Relaxed structures from a DFT study of flake-C10 adsorbed on Ir(111)

They can include metastable forms and reference structures, such as a clean host or a free molecule. Learned potentials proposed many of the starting structures, and made any amorphous part.

A slab (C10Ir150), relaxed in rev-vdW-DF2 with the first 100 atoms held:
160
Lattice="13.643 0 0 -6.8215 11.8152 0 0 0 27.5" pbc="T T F"
Ir 1.364 0.788 6
Ir 4.093 0.788 6
Ir 6.821 0.788 6
Ir 9.55 0.788 6
Ir 12.279 0.788 6
Ir 0 3.151 6
Ir 2.729 3.151 6
Ir 5.457 3.151 6
Ir 8.186 3.151 6
Ir 10.914 3.151 6
Ir -1.364 5.514 6
Ir 1.364 5.514 6
Ir 4.093 5.514 6
Ir 6.822 5.514 6
Ir 9.55 5.514 6
Ir -2.729 7.877 6
Ir 0 7.877 6
Ir 2.729 7.877 6
Ir 5.457 7.877 6
Ir 8.186 7.877 6
Ir -4.093 10.24 6
Ir -1.364 10.24 6
Ir 1.364 10.24 6
Ir 4.093 10.24 6
Ir 6.822 10.24 6
Ir 0 0 8.228
Ir 2.729 0 8.228
Ir 5.457 0 8.228
Ir 8.186 0 8.228
Ir 10.914 0 8.228
Ir -1.364 2.363 8.228
Ir 1.364 2.363 8.228
Ir 4.093 2.363 8.228
Ir 6.822 2.363 8.228
Ir 9.55 2.363 8.228
Ir -2.729 4.726 8.228
Ir 0 4.726 8.228
Ir 2.729 4.726 8.228
Ir 5.457 4.726 8.228
Ir 8.186 4.726 8.228
Ir -4.093 7.089 8.228
Ir -1.364 7.089 8.228
Ir 1.364 7.089 8.228
Ir 4.093 7.089 8.228
Ir 6.821 7.089 8.228
Ir -5.457 9.452 8.228
Ir -2.729 9.452 8.228
Ir 0 9.452 8.228
Ir 2.729 9.452 8.228
Ir 5.457 9.452 8.228
Ir 0 1.575 10.456
Ir 2.729 1.575 10.456
Ir 5.457 1.575 10.456
Ir 8.186 1.575 10.456
Ir 10.914 1.575 10.456
Ir -1.364 3.938 10.456
Ir 1.364 3.938 10.456
Ir 4.093 3.938 10.456
Ir 6.822 3.938 10.456
Ir 9.55 3.938 10.456
Ir -2.729 6.301 10.456
Ir 0 6.301 10.456
Ir 2.729 6.301 10.456
Ir 5.457 6.301 10.456
Ir 8.186 6.301 10.456
Ir -4.093 8.665 10.456
Ir -1.364 8.665 10.456
Ir 1.364 8.665 10.456
Ir 4.093 8.665 10.456
Ir 6.821 8.665 10.456
Ir -5.457 11.027 10.456
Ir -2.729 11.027 10.456
Ir 0 11.027 10.456
Ir 2.729 11.027 10.456
Ir 5.457 11.027 10.456
Ir 1.364 0.788 12.684
Ir 4.093 0.788 12.684
Ir 6.821 0.788 12.684
Ir 9.55 0.788 12.684
Ir 12.279 0.788 12.684
Ir 0 3.151 12.684
Ir 2.729 3.151 12.684
Ir 5.457 3.151 12.684
Ir 8.186 3.151 12.684
Ir 10.914 3.151 12.684
Ir -1.364 5.514 12.684
Ir 1.364 5.514 12.684
Ir 4.093 5.514 12.684
Ir 6.822 5.514 12.684
Ir 9.55 5.514 12.684
Ir -2.729 7.877 12.684
Ir 0 7.877 12.684
Ir 2.729 7.877 12.684
Ir 5.457 7.877 12.684
Ir 8.186 7.877 12.684
Ir -4.093 10.24 12.684
Ir -1.364 10.24 12.684
Ir 1.364 10.24 12.684
Ir 4.093 10.24 12.684
Ir 6.822 10.24 12.684
Ir 10.926 0.001 14.933
Ir 12.27 2.348 14.872
Ir 1.393 2.371 14.869
Ir 4.091 2.367 14.89
Ir 6.816 2.36 14.894
Ir 9.547 2.367 14.897
Ir 0.022 4.726 14.903
Ir 2.74 4.731 14.876
Ir 5.459 4.734 14.889
Ir 8.184 4.741 14.887
Ir 10.897 4.735 14.867
Ir -4.083 7.082 14.93
Ir -1.362 7.067 14.946
Ir 1.344 7.068 14.932
Ir 4.094 7.104 14.908
Ir 6.824 7.108 14.903
Ir -2.732 9.435 14.913
Ir -0.002 9.43 14.905
Ir 2.725 9.445 14.913
Ir -5.46 9.466 14.928
Ir 5.46 9.491 14.949
Ir -4.097 11.803 14.927
Ir -1.366 11.803 14.892
Ir 1.363 11.803 14.9
Ir 6.823 11.807 14.883
Ir 0.029 1.581 16.991
Ir -1.385 3.938 16.966
Ir 8.11 1.544 17.073
Ir 5.462 1.571 17.073
Ir 6.801 3.949 17.073
Ir 1.496 3.978 17.149
Ir 4.13 3.953 17.062
Ir 2.755 6.318 17.087
Ir 5.454 6.316 17.089
Ir 8.152 6.316 17.08
Ir -1.352 8.649 17.108
Ir 1.336 8.624 17.107
Ir -4.098 8.656 17.101
Ir 4.095 8.687 17.103
Ir 6.806 8.668 17.102
Ir -2.69 10.985 17.09
Ir -0.01 10.995 17.088
Ir 2.683 10.985 17.098
Ir 2.857 1.534 17.156
Ir 10.723 1.526 17.177
Ir 9.416 3.918 17.156
Ir -2.747 6.306 17.266
Ir -5.459 10.992 17.268
Ir 5.41 11.116 17.336
Ir 0.035 6.194 17.385
C 1.576 1.698 18.704
C 10.644 3.741 18.737
C -2.168 4.931 18.746
C 0.744 0.512 18.754
C 1.057 3.027 18.848
C 12.963 0.749 18.883
C 11.137 2.416 18.938
C -0.751 4.706 18.888
C -1.179 2.11 19.346
C -0.271 3.326 19.299

A slab (C10Ir150), relaxed in rev-vdW-DF2 with the first 100 atoms held:
160
Lattice="13.643 0 0 -6.8215 11.8152 0 0 0 27.5" pbc="T T F"
Ir 1.364 0.788 6
Ir 4.093 0.788 6
Ir 6.821 0.788 6
Ir 9.55 0.788 6
Ir 12.279 0.788 6
Ir 0 3.151 6
Ir 2.729 3.151 6
Ir 5.457 3.151 6
Ir 8.186 3.151 6
Ir 10.914 3.151 6
Ir -1.364 5.514 6
Ir 1.364 5.514 6
Ir 4.093 5.514 6
Ir 6.822 5.514 6
Ir 9.55 5.514 6
Ir -2.729 7.877 6
Ir 0 7.877 6
Ir 2.729 7.877 6
Ir 5.457 7.877 6
Ir 8.186 7.877 6
Ir -4.093 10.24 6
Ir -1.364 10.24 6
Ir 1.364 10.24 6
Ir 4.093 10.24 6
Ir 6.822 10.24 6
Ir 0 0 8.228
Ir 2.729 0 8.228
Ir 5.457 0 8.228
Ir 8.186 0 8.228
Ir 10.914 0 8.228
Ir -1.364 2.363 8.228
Ir 1.364 2.363 8.228
Ir 4.093 2.363 8.228
Ir 6.822 2.363 8.228
Ir 9.55 2.363 8.228
Ir -2.729 4.726 8.228
Ir 0 4.726 8.228
Ir 2.729 4.726 8.228
Ir 5.457 4.726 8.228
Ir 8.186 4.726 8.228
Ir -4.093 7.089 8.228
Ir -1.364 7.089 8.228
Ir 1.364 7.089 8.228
Ir 4.093 7.089 8.228
Ir 6.821 7.089 8.228
Ir -5.457 9.452 8.228
Ir -2.729 9.452 8.228
Ir 0 9.452 8.228
Ir 2.729 9.452 8.228
Ir 5.457 9.452 8.228
Ir 0 1.575 10.456
Ir 2.729 1.575 10.456
Ir 5.457 1.575 10.456
Ir 8.186 1.575 10.456
Ir 10.914 1.575 10.456
Ir -1.364 3.938 10.456
Ir 1.364 3.938 10.456
Ir 4.093 3.938 10.456
Ir 6.822 3.938 10.456
Ir 9.55 3.938 10.456
Ir -2.729 6.301 10.456
Ir 0 6.301 10.456
Ir 2.729 6.301 10.456
Ir 5.457 6.301 10.456
Ir 8.186 6.301 10.456
Ir -4.093 8.665 10.456
Ir -1.364 8.665 10.456
Ir 1.364 8.665 10.456
Ir 4.093 8.665 10.456
Ir 6.821 8.665 10.456
Ir -5.457 11.027 10.456
Ir -2.729 11.027 10.456
Ir 0 11.027 10.456
Ir 2.729 11.027 10.456
Ir 5.457 11.027 10.456
Ir 1.364 0.788 12.684
Ir 4.093 0.788 12.684
Ir 6.821 0.788 12.684
Ir 9.55 0.788 12.684
Ir 12.279 0.788 12.684
Ir 0 3.151 12.684
Ir 2.729 3.151 12.684
Ir 5.457 3.151 12.684
Ir 8.186 3.151 12.684
Ir 10.914 3.151 12.684
Ir -1.364 5.514 12.684
Ir 1.364 5.514 12.684
Ir 4.093 5.514 12.684
Ir 6.822 5.514 12.684
Ir 9.55 5.514 12.684
Ir -2.729 7.877 12.684
Ir 0 7.877 12.684
Ir 2.729 7.877 12.684
Ir 5.457 7.877 12.684
Ir 8.186 7.877 12.684
Ir -4.093 10.24 12.684
Ir -1.364 10.24 12.684
Ir 1.364 10.24 12.684
Ir 4.093 10.24 12.684
Ir 6.822 10.24 12.684
Ir -0.002 0.016 14.917
Ir 5.459 -0.001 14.885
Ir 8.195 0.001 14.895
Ir 10.929 0.01 14.905
Ir -1.359 2.363 14.886
Ir 1.358 2.35 14.913
Ir 4.093 2.368 14.908
Ir 6.827 2.367 14.893
Ir 9.558 2.365 14.924
Ir -2.725 4.732 14.887
Ir 0.033 4.742 14.944
Ir 2.738 4.745 14.902
Ir 5.463 4.736 14.897
Ir 8.202 4.731 14.902
Ir -4.079 7.079 14.917
Ir -1.376 7.09 14.911
Ir 1.387 7.086 14.901
Ir 4.068 7.073 14.938
Ir 6.827 7.092 14.898
Ir -2.729 9.447 14.893
Ir 0.005 9.45 14.907
Ir -5.457 9.451 14.908
Ir 2.742 9.452 14.897
Ir 5.464 9.455 14.9
Ir -4.096 11.813 14.89
Ir 2.763 1.52 17.078
Ir 5.46 1.566 17.076
Ir 8.15 1.555 17.087
Ir 1.481 3.834 17.078
Ir -1.349 3.949 17.068
Ir 4.163 3.943 17.073
Ir 6.839 3.942 17.079
Ir 5.463 6.303 17.092
Ir 8.164 6.315 17.079
Ir -0.029 6.453 17.076
Ir -4.091 8.662 17.089
Ir -1.39 8.726 17.083
Ir 1.402 8.724 17.073
Ir 4.099 8.675 17.096
Ir 6.823 8.664 17.086
Ir -5.458 11.03 17.087
Ir -2.721 11.031 17.079
Ir -0.002 11.031 17.076
Ir 2.737 11.038 17.087
Ir 5.458 11.002 17.081
Ir 10.864 1.505 17.192
Ir 9.465 3.925 17.192
Ir -2.742 6.349 17.248
Ir 0.034 1.536 17.253
Ir 2.745 6.314 17.504
C 11.541 2.671 18.723
C 10.814 3.931 18.721
C -0.661 2.702 18.825
C -2.081 5.165 18.823
C 1.439 3.989 19.084
C 0.082 6.337 19.083
C 2.151 5.173 19.159
C 1.464 6.362 19.158
C 0.035 3.889 19.392
C -0.706 5.172 19.392
